Relaxed structures: Cmmm Nb5B6(010) on Cmcm NbB(111)

6 cells of Nb5B6(010) on 3 of NbB(111), with [102] along [3-1-2]; the film is strained by +1.0% and −1.9% in the plane and +0.3% along its normal. The learned potential PET-MAD placed the film on the substrate, for up to three pairs of terminations. DFT then relaxed up to 6 Å on each side of the interface, with the rest of the substrate held and the rest of the film rigid, and the same atoms of each slab alone.

The interface (108 B and 96 Nb atoms), relaxed in r2SCAN+rVV10:
204
Lattice="-5.7531 4.5091 0 -7.9457 -4.5091 0 0 0 48" pbc="T T F"
B -11.294 -0.634 6.685
B -6.728 -0.634 6.685
B -2.161 -0.634 6.685
Nb -13.572 0.001 6.783
Nb -9.005 0.001 6.783
Nb -4.439 0.001 6.783
Nb -10.1 -2.692 7.288
Nb -5.534 -2.692 7.288
B -7.83 -1.945 7.308
Nb -6.721 1.817 7.288
B -9.017 2.565 7.308
B -4.451 2.565 7.308
B -8.936 -1.263 8.777
B -4.37 -1.263 8.777
B -5.556 3.246 8.777
Nb -11.221 -0.521 8.997
Nb -6.655 -0.521 8.997
Nb -2.088 -0.521 8.997
Nb -7.753 -3.278 9.407
Nb -8.94 1.231 9.407
Nb -4.374 1.231 9.407
B -10.039 -2.538 9.62
B -5.473 -2.538 9.62
B -6.66 1.971 9.62
B -11.142 -1.856 10.991
B -6.576 -1.856 10.991
B -7.763 2.653 10.991
Nb -8.855 -1.113 11.184
Nb -4.289 -1.113 11.184
Nb -5.476 3.396 11.184
Nb -11.139 0.649 11.64
Nb -6.573 0.649 11.64
Nb -2.006 0.649 11.64
B -7.669 -3.13 11.831
B -8.856 1.38 11.831
B -4.29 1.379 11.831
B -8.765 -2.426 13.194
B -9.952 2.083 13.194
B -5.386 2.083 13.194
Nb -11.049 -1.695 13.385
Nb -6.482 -1.695 13.385
Nb -7.669 2.814 13.385
Nb -8.752 0.078 13.828
Nb -4.194 0.076 13.843
Nb -13.328 0.08 13.851
B -11.046 0.832 14.022
B -6.471 0.818 14.033
B -1.911 0.81 14.033
B -6.403 -2.983 15.439
B -7.581 1.519 15.405
B -3.015 1.513 15.402
Nb -8.679 -2.275 15.607
Nb -4.119 -2.266 15.589
Nb -5.305 2.239 15.62
Nb -10.984 -0.484 15.986
Nb -6.38 -0.491 16.069
Nb -1.808 -0.495 16.061
B -8.671 0.251 16.174
B -4.096 0.27 16.229
B -13.23 0.238 16.275
B -9.792 0.923 17.591
B -8.598 -3.594 17.708
B -5.192 0.944 17.757
Nb -7.526 1.62 17.777
Nb -2.932 1.698 17.771
Nb -6.332 -2.807 17.899
Nb -8.67 -1.103 18.085
Nb -3.976 -1.049 18.151
B -10.871 -0.359 18.194
Nb -5.209 3.442 18.318
B -1.687 -0.437 18.415
B -6.265 -0.426 18.479
Nb -8.772 -3.592 20.228
Nb -4.192 1.456 20.319
Nb -11.194 0.101 20.351
Nb -7.366 2.441 20.404
Nb -4.911 -1.418 20.533
Nb -7.899 -0.558 20.463
B -5.306 3.491 21.093
B -10.011 -1.777 21.211
B -6.812 -2.536 21.267
B -2.87 -0.276 21.273
B -9.297 1.246 21.314
B -6.063 0.505 21.363
B -7.161 -4.039 22.101
B -2.47 1.233 22.101
B -3.212 -1.766 22.244
B -9.643 -0.279 22.198
B -5.693 2.011 22.178
B -6.436 -1.03 22.288
Nb -11.656 -1.407 22.915
Nb -1.198 -0.625 22.919
Nb -5.186 -2.929 23.004
Nb -8.431 -2.165 22.96
Nb -4.435 0.12 23.016
Nb -7.688 0.878 23.007
Nb -7.168 -4.028 24.825
Nb -3.191 -1.76 24.836
Nb -6.435 -1.019 24.837
Nb -9.679 -0.267 24.83
Nb -2.461 1.243 24.831
Nb -5.702 2.002 24.832
B -5.179 -2.894 25.558
B -8.421 -2.143 25.558
B -11.663 -1.391 25.558
B -1.206 -0.64 25.558
B -4.448 0.112 25.558
B -7.69 0.863 25.558
B -8.785 -3.645 26.518
B -4.812 -1.39 26.518
B -8.054 -0.639 26.518
B -11.296 0.113 26.518
B -4.081 1.616 26.518
B -7.323 2.367 26.518
Nb -6.798 -2.517 27.423
Nb -10.04 -1.766 27.423
Nb -2.825 -0.263 27.423
Nb -6.067 0.489 27.423
Nb -9.309 1.24 27.423
Nb -5.336 3.495 27.423
B -8.784 -3.645 28.329
B -4.812 -1.391 28.329
B -8.054 -0.639 28.329
B -11.296 0.112 28.329
B -4.081 1.615 28.329
B -7.323 2.367 28.329
B -5.178 -2.893 29.289
B -8.421 -2.141 29.289
B -11.662 -1.39 29.289
B -1.206 -0.638 29.289
B -4.448 0.113 29.289
B -7.69 0.865 29.289
Nb -7.164 -4.02 30.029
Nb -3.191 -1.765 30.029
Nb -6.433 -1.014 30.029
Nb -9.675 -0.262 30.029
Nb -2.461 1.241 30.029
Nb -5.702 1.993 30.029
Nb -5.179 -2.892 31.857
Nb -8.421 -2.141 31.857
Nb -11.663 -1.389 31.857
Nb -1.206 -0.638 31.857
Nb -4.448 0.114 31.857
Nb -7.69 0.865 31.857
B -7.165 -4.021 32.615
B -3.192 -1.766 32.615
B -6.434 -1.014 32.615
B -9.676 -0.263 32.615
B -2.461 1.24 32.615
B -5.703 1.992 32.615
B -6.8 -2.517 33.643
B -10.042 -1.765 33.643
B -2.827 -0.262 33.643
B -6.069 0.489 33.643
B -9.311 1.241 33.643
B -5.338 3.495 33.643
Nb -8.786 -3.645 34.401
Nb -4.813 -1.39 34.401
Nb -8.055 -0.639 34.401
Nb -11.297 0.113 34.401
Nb -4.082 1.616 34.401
Nb -7.324 2.368 34.401
Nb -6.8 -2.518 36.23
Nb -10.042 -1.766 36.23
Nb -2.827 -0.263 36.23
Nb -6.069 0.489 36.23
Nb -9.311 1.24 36.23
Nb -5.338 3.495 36.23
B -8.787 -3.646 36.961
B -4.815 -1.391 36.961
B -8.057 -0.64 36.961
B -11.299 0.112 36.961
B -4.084 1.615 36.961
B -7.326 2.366 36.961
B -5.18 -2.894 37.913
B -8.422 -2.142 37.913
B -11.664 -1.391 37.913
B -1.207 -0.639 37.913
B -4.449 0.112 37.913
B -7.691 0.864 37.913
Nb -7.165 -4.022 38.818
Nb -3.192 -1.767 38.818
Nb -6.434 -1.016 38.818
Nb -9.676 -0.264 38.818
Nb -2.461 1.239 38.818
Nb -5.703 1.991 38.818
B -5.178 -2.894 39.72
B -8.42 -2.143 39.72
B -11.662 -1.391 39.72
B -1.205 -0.64 39.72
B -4.447 0.112 39.72
B -7.689 0.863 39.72
B -8.787 -3.646 40.657
B -4.814 -1.392 40.657
B -8.056 -0.64 40.657
B -11.298 0.111 40.657
B -4.083 1.614 40.657
B -7.325 2.366 40.657
Nb -6.8 -2.519 41.364
Nb -10.042 -1.768 41.364
Nb -2.827 -0.265 41.364
Nb -6.069 0.487 41.364
Nb -9.311 1.238 41.364
Nb -5.338 3.493 41.364

The strained slab of Cmmm Nb5B6(010) alone (72 B and 60 Nb atoms), relaxed in r2SCAN+rVV10:
132
Lattice="-5.7531 4.5091 0 -7.9457 -4.5091 0 0 0 34.56" pbc="T T F"
Nb -8.81 -3.587 6.82
Nb -4.838 -1.333 6.82
Nb -8.079 -0.581 6.82
Nb -11.321 0.17 6.82
Nb -4.107 1.673 6.82
Nb -7.349 2.425 6.82
B -6.824 -2.46 7.577
B -10.066 -1.709 7.577
B -2.851 -0.205 7.577
B -6.093 0.546 7.577
B -9.335 1.298 7.577
B -5.362 3.552 7.577
B -7.189 -3.963 8.524
B -3.216 -1.708 8.524
B -6.458 -0.957 8.524
B -9.7 -0.205 8.524
B -2.486 1.298 8.524
B -5.728 2.049 8.524
Nb -5.203 -2.836 9.318
Nb -8.445 -2.084 9.318
Nb -11.687 -1.333 9.318
Nb -1.23 -0.581 9.318
Nb -4.472 0.17 9.318
Nb -7.714 0.922 9.318
Nb -7.189 -3.963 11.18
Nb -3.216 -1.708 11.18
Nb -6.458 -0.957 11.18
Nb -9.7 -0.205 11.18
Nb -2.486 1.298 11.18
Nb -5.728 2.049 11.18
B -5.204 -2.836 11.901
B -8.445 -2.084 11.901
B -11.687 -1.333 11.901
B -1.231 -0.582 11.901
B -4.473 0.17 11.901
B -7.715 0.922 11.901
B -8.809 -3.587 12.861
B -4.837 -1.332 12.861
B -8.079 -0.581 12.861
B -11.321 0.171 12.861
B -4.106 1.674 12.861
B -7.348 2.426 12.861
Nb -6.822 -2.459 13.766
Nb -10.064 -1.708 13.766
Nb -2.849 -0.205 13.766
Nb -6.091 0.547 13.766
Nb -9.333 1.299 13.766
Nb -5.36 3.553 13.766
B -8.809 -3.587 14.672
B -4.836 -1.332 14.672
B -8.078 -0.581 14.672
B -11.32 0.171 14.672
B -4.105 1.674 14.672
B -7.347 2.425 14.672
B -5.203 -2.834 15.632
B -8.445 -2.083 15.632
B -11.687 -1.331 15.632
B -1.23 -0.58 15.632
B -4.472 0.172 15.632
B -7.714 0.923 15.632
Nb -7.189 -3.961 16.372
Nb -3.216 -1.707 16.372
Nb -6.458 -0.955 16.372
Nb -9.7 -0.204 16.372
Nb -2.485 1.299 16.372
Nb -5.727 2.051 16.372
Nb -5.203 -2.834 18.2
Nb -8.445 -2.083 18.2
Nb -11.687 -1.331 18.2
Nb -1.23 -0.58 18.2
Nb -4.472 0.172 18.2
Nb -7.714 0.923 18.2
B -7.189 -3.962 18.958
B -3.217 -1.708 18.958
B -6.459 -0.956 18.958
B -9.7 -0.205 18.958
B -2.486 1.298 18.958
B -5.728 2.05 18.958
B -6.824 -2.458 19.986
B -10.066 -1.707 19.986
B -2.851 -0.204 19.986
B -6.093 0.548 19.986
B -9.335 1.299 19.986
B -5.362 3.554 19.986
Nb -8.81 -3.586 20.744
Nb -4.837 -1.332 20.744
Nb -8.079 -0.58 20.744
Nb -11.321 0.171 20.744
Nb -4.106 1.674 20.744
Nb -7.348 2.426 20.744
Nb -6.825 -2.459 22.573
Nb -10.067 -1.708 22.573
Nb -2.852 -0.205 22.573
Nb -6.094 0.547 22.573
Nb -9.336 1.298 22.573
Nb -5.363 3.553 22.573
B -8.812 -3.587 23.304
B -4.839 -1.333 23.304
B -8.081 -0.581 23.304
B -11.323 0.17 23.304
B -4.108 1.673 23.304
B -7.35 2.425 23.304
B -5.204 -2.836 24.256
B -8.446 -2.084 24.256
B -11.688 -1.332 24.256
B -1.231 -0.581 24.256
B -4.473 0.171 24.256
B -7.715 0.922 24.256
Nb -7.19 -3.963 25.161
Nb -3.217 -1.709 25.161
Nb -6.459 -0.957 25.161
Nb -9.701 -0.206 25.161
Nb -2.486 1.297 25.161
Nb -5.728 2.049 25.161
B -5.202 -2.836 26.063
B -8.444 -2.084 26.063
B -11.687 -1.333 26.063
B -1.23 -0.581 26.063
B -4.472 0.17 26.063
B -7.714 0.922 26.063
B -8.812 -3.588 27
B -4.839 -1.334 27
B -8.081 -0.582 27
B -11.323 0.169 27
B -4.108 1.673 27
B -7.35 2.424 27
Nb -6.824 -2.461 27.707
Nb -10.066 -1.71 27.707
Nb -2.851 -0.206 27.707
Nb -6.093 0.545 27.707
Nb -9.335 1.297 27.707
Nb -5.362 3.551 27.707

The interface (108 B and 96 Nb atoms), relaxed in r2SCAN+rVV10:
204
Lattice="-5.7531 4.5091 0 -7.9457 -4.5091 0 0 0 48" pbc="T T F"
B -11.294 -0.634 6.689
B -6.728 -0.634 6.689
B -2.161 -0.634 6.689
Nb -13.572 0.001 6.786
Nb -9.005 0.001 6.786
Nb -4.439 0.001 6.786
Nb -10.1 -2.692 7.292
Nb -5.534 -2.692 7.292
B -7.83 -1.945 7.311
Nb -6.721 1.817 7.292
B -9.017 2.565 7.311
B -4.451 2.565 7.311
B -8.936 -1.263 8.781
B -4.37 -1.263 8.781
B -5.556 3.246 8.781
Nb -11.221 -0.521 9.001
Nb -6.655 -0.521 9.001
Nb -2.088 -0.521 9.001
Nb -7.753 -3.278 9.411
Nb -8.94 1.231 9.411
Nb -4.374 1.231 9.411
B -10.039 -2.538 9.624
B -5.473 -2.538 9.624
B -6.66 1.971 9.624
B -11.142 -1.856 10.995
B -6.576 -1.856 10.995
B -7.763 2.653 10.995
Nb -8.855 -1.113 11.187
Nb -4.289 -1.113 11.187
Nb -5.476 3.396 11.187
Nb -11.139 0.649 11.643
Nb -6.573 0.649 11.643
Nb -2.006 0.649 11.643
B -7.669 -3.13 11.834
B -8.856 1.38 11.834
B -4.29 1.379 11.834
B -8.765 -2.426 13.197
B -9.952 2.083 13.197
B -5.386 2.083 13.197
Nb -11.049 -1.695 13.388
Nb -6.482 -1.695 13.388
Nb -7.669 2.814 13.388
Nb -8.753 0.078 13.832
Nb -4.192 0.075 13.847
Nb -13.326 0.079 13.856
B -11.046 0.831 14.027
B -6.47 0.818 14.038
B -1.911 0.811 14.036
B -6.401 -2.985 15.444
B -7.576 1.52 15.405
B -3.012 1.512 15.407
Nb -8.678 -2.277 15.605
Nb -4.117 -2.265 15.589
Nb -5.302 2.238 15.625
Nb -10.981 -0.485 15.996
Nb -6.374 -0.492 16.074
Nb -1.806 -0.496 16.062
B -8.67 0.255 16.172
B -4.093 0.266 16.232
B -13.227 0.238 16.279
B -9.784 0.932 17.582
B -8.594 -3.593 17.711
B -5.189 0.935 17.773
Nb -7.516 1.619 17.777
Nb -2.927 1.691 17.78
Nb -6.331 -2.813 17.903
Nb -8.666 -1.094 18.079
Nb -3.967 -1.047 18.162
B -10.861 -0.344 18.212
Nb -5.21 3.441 18.324
B -1.682 -0.438 18.407
B -6.268 -0.435 18.489
Nb -8.811 -3.595 20.242
Nb -11.243 0.099 20.377
Nb -4.198 1.508 20.359
Nb -7.386 2.439 20.413
Nb -4.936 -1.391 20.54
Nb -7.946 -0.553 20.473
B -5.336 3.503 21.087
B -6.841 -2.529 21.233
B -10.053 -1.767 21.207
B -2.887 -0.265 21.245
B -6.096 0.517 21.321
B -9.334 1.253 21.277
B -7.194 -4.023 22.06
B -9.676 -0.264 22.133
B -2.492 1.244 22.07
B -5.719 2.025 22.112
B -3.234 -1.756 22.159
B -6.466 -1.015 22.196
Nb -8.458 -2.146 23.038
Nb -11.682 -1.392 23.013
Nb -1.239 -0.62 23.013
Nb -5.21 -2.901 23.078
Nb -4.466 0.128 23.083
Nb -7.723 0.885 23.076
B -7.197 -4.021 23.934
B -2.486 1.25 23.948
B -3.216 -1.754 23.969
B -6.468 -1.011 23.976
B -9.705 -0.261 23.961
B -5.728 2.018 23.951
B -6.835 -2.515 24.909
B -10.072 -1.76 24.9
B -2.845 -0.25 24.908
B -6.095 0.505 24.919
B -9.339 1.249 24.924
B -5.364 3.509 24.898
Nb -8.813 -3.634 25.658
Nb -4.841 -1.379 25.658
Nb -8.083 -0.628 25.658
Nb -11.325 0.124 25.658
Nb -4.11 1.627 25.658
Nb -7.352 2.378 25.658
Nb -6.828 -2.507 27.486
Nb -10.07 -1.755 27.486
Nb -2.855 -0.252 27.486
Nb -6.097 0.499 27.486
Nb -9.339 1.251 27.486
Nb -5.366 3.505 27.486
B -8.814 -3.635 28.244
B -4.841 -1.38 28.244
B -8.083 -0.629 28.244
B -11.325 0.123 28.244
B -4.11 1.626 28.244
B -7.352 2.377 28.244
B -5.207 -2.882 29.272
B -8.449 -2.131 29.272
B -11.691 -1.379 29.272
B -1.234 -0.628 29.272
B -4.476 0.124 29.272
B -7.718 0.875 29.272
Nb -7.193 -4.011 30.03
Nb -3.22 -1.756 30.03
Nb -6.462 -1.004 30.03
Nb -9.704 -0.253 30.03
Nb -2.489 1.25 30.03
Nb -5.731 2.002 30.03
Nb -5.207 -2.883 31.859
Nb -8.449 -2.132 31.859
Nb -11.691 -1.38 31.859
Nb -1.234 -0.629 31.859
Nb -4.476 0.123 31.859
Nb -7.718 0.874 31.859
B -7.194 -4.012 32.598
B -3.221 -1.757 32.598
B -6.463 -1.005 32.598
B -9.705 -0.254 32.598
B -2.49 1.249 32.598
B -5.732 2.001 32.598
B -6.827 -2.508 33.558
B -10.069 -1.756 33.558
B -2.854 -0.253 33.558
B -6.096 0.498 33.558
B -9.338 1.25 33.558
B -5.365 3.504 33.558
Nb -8.812 -3.635 34.463
Nb -4.84 -1.38 34.463
Nb -8.082 -0.629 34.463
Nb -11.323 0.123 34.463
Nb -4.109 1.626 34.463
Nb -7.351 2.377 34.463
B -6.826 -2.508 35.369
B -10.068 -1.757 35.369
B -2.853 -0.253 35.369
B -6.095 0.498 35.369
B -9.337 1.25 35.369
B -5.364 3.504 35.369
B -7.193 -4.01 36.328
B -3.22 -1.756 36.328
B -6.462 -1.004 36.328
B -9.704 -0.252 36.328
B -2.489 1.251 36.328
B -5.731 2.002 36.328
Nb -5.206 -2.882 37.057
Nb -8.448 -2.13 37.057
Nb -11.69 -1.379 37.057
Nb -1.233 -0.627 37.057
Nb -4.475 0.124 37.057
Nb -7.717 0.876 37.057
Nb -7.191 -4.012 38.891
Nb -3.218 -1.757 38.891
Nb -6.46 -1.006 38.891
Nb -9.702 -0.254 38.891
Nb -2.487 1.249 38.891
Nb -5.729 2.001 38.891
B -5.205 -2.884 39.657
B -8.447 -2.132 39.657
B -11.689 -1.381 39.657
B -1.232 -0.629 39.657
B -4.474 0.122 39.657
B -7.716 0.874 39.657
B -8.813 -3.636 40.624
B -4.84 -1.382 40.624
B -8.082 -0.63 40.624
B -11.324 0.122 40.624
B -4.109 1.625 40.624
B -7.351 2.376 40.624
Nb -6.826 -2.51 41.376
Nb -10.068 -1.759 41.376
Nb -2.853 -0.255 41.376
Nb -6.095 0.496 41.376
Nb -9.337 1.248 41.376
Nb -5.364 3.502 41.376

The strained slab of Cmmm Nb5B6(010) alone (72 B and 60 Nb atoms), relaxed in r2SCAN+rVV10:
132
Lattice="-5.7531 4.5091 0 -7.9457 -4.5091 0 0 0 34.56" pbc="T T F"
Nb -8.816 -3.594 6.824
Nb -4.843 -1.34 6.824
Nb -8.086 -0.588 6.824
Nb -11.327 0.163 6.824
Nb -4.112 1.666 6.824
Nb -7.355 2.418 6.824
B -6.83 -2.467 7.527
B -10.072 -1.715 7.527
B -2.857 -0.212 7.527
B -6.099 0.539 7.527
B -9.341 1.291 7.527
B -5.368 3.545 7.527
B -7.195 -3.97 8.445
B -3.222 -1.716 8.445
B -6.464 -0.964 8.445
B -9.706 -0.212 8.445
B -2.491 1.291 8.445
B -5.734 2.042 8.445
Nb -5.209 -2.843 9.383
Nb -8.451 -2.091 9.383
Nb -11.693 -1.34 9.383
Nb -1.236 -0.588 9.383
Nb -4.478 0.164 9.383
Nb -7.72 0.915 9.383
B -7.195 -3.97 10.284
B -3.222 -1.715 10.284
B -6.464 -0.964 10.284
B -9.706 -0.212 10.284
B -2.491 1.291 10.284
B -5.734 2.042 10.284
B -6.83 -2.467 11.239
B -10.072 -1.716 11.239
B -2.857 -0.212 11.239
B -6.099 0.539 11.239
B -9.341 1.291 11.239
B -5.368 3.545 11.239
Nb -8.816 -3.594 11.988
Nb -4.843 -1.34 11.988
Nb -8.085 -0.588 11.988
Nb -11.327 0.163 11.988
Nb -4.112 1.666 11.988
Nb -7.354 2.418 11.988
Nb -6.831 -2.467 13.816
Nb -10.073 -1.716 13.816
Nb -2.858 -0.212 13.816
Nb -6.1 0.539 13.816
Nb -9.342 1.291 13.816
Nb -5.369 3.545 13.816
B -8.817 -3.595 14.574
B -4.844 -1.341 14.574
B -8.086 -0.589 14.574
B -11.328 0.163 14.574
B -4.113 1.666 14.574
B -7.355 2.417 14.574
B -5.21 -2.843 15.603
B -8.452 -2.091 15.603
B -11.694 -1.34 15.603
B -1.237 -0.588 15.603
B -4.479 0.163 15.603
B -7.721 0.915 15.603
Nb -7.196 -3.971 16.361
Nb -3.223 -1.716 16.361
Nb -6.465 -0.965 16.361
Nb -9.707 -0.213 16.361
Nb -2.492 1.29 16.361
Nb -5.734 2.041 16.361
Nb -5.21 -2.844 18.189
Nb -8.452 -2.092 18.189
Nb -11.694 -1.341 18.189
Nb -1.237 -0.589 18.189
Nb -4.479 0.162 18.189
Nb -7.721 0.914 18.189
B -7.197 -3.972 18.929
B -3.224 -1.717 18.929
B -6.466 -0.966 18.929
B -9.708 -0.214 18.929
B -2.493 1.289 18.929
B -5.735 2.04 18.929
B -6.83 -2.468 19.888
B -10.072 -1.716 19.888
B -2.857 -0.213 19.888
B -6.099 0.538 19.888
B -9.341 1.29 19.888
B -5.368 3.544 19.888
Nb -8.815 -3.595 20.794
Nb -4.842 -1.341 20.794
Nb -8.084 -0.589 20.794
Nb -11.326 0.163 20.794
Nb -4.111 1.666 20.794
Nb -7.353 2.417 20.794
B -6.829 -2.468 21.699
B -10.071 -1.717 21.699
B -2.856 -0.214 21.699
B -6.098 0.538 21.699
B -9.34 1.289 21.699
B -5.367 3.544 21.699
B -7.196 -3.97 22.659
B -3.223 -1.716 22.659
B -6.465 -0.964 22.659
B -9.707 -0.213 22.659
B -2.492 1.29 22.659
B -5.734 2.042 22.659
Nb -5.208 -2.842 23.388
Nb -8.45 -2.09 23.388
Nb -11.692 -1.339 23.388
Nb -1.236 -0.587 23.388
Nb -4.478 0.164 23.388
Nb -7.72 0.916 23.388
Nb -7.194 -3.972 25.221
Nb -3.221 -1.717 25.221
Nb -6.463 -0.966 25.221
Nb -9.705 -0.214 25.221
Nb -2.49 1.289 25.221
Nb -5.732 2.04 25.221
B -5.207 -2.844 25.988
B -8.449 -2.092 25.988
B -11.691 -1.341 25.988
B -1.235 -0.589 25.988
B -4.477 0.162 25.988
B -7.719 0.914 25.988
B -8.816 -3.596 26.955
B -4.843 -1.342 26.955
B -8.085 -0.59 26.955
B -11.327 0.161 26.955
B -4.112 1.664 26.955
B -7.354 2.416 26.955
Nb -6.828 -2.47 27.706
Nb -10.07 -1.719 27.706
Nb -2.856 -0.216 27.706
Nb -6.098 0.536 27.706
Nb -9.339 1.287 27.706
Nb -5.367 3.542 27.706
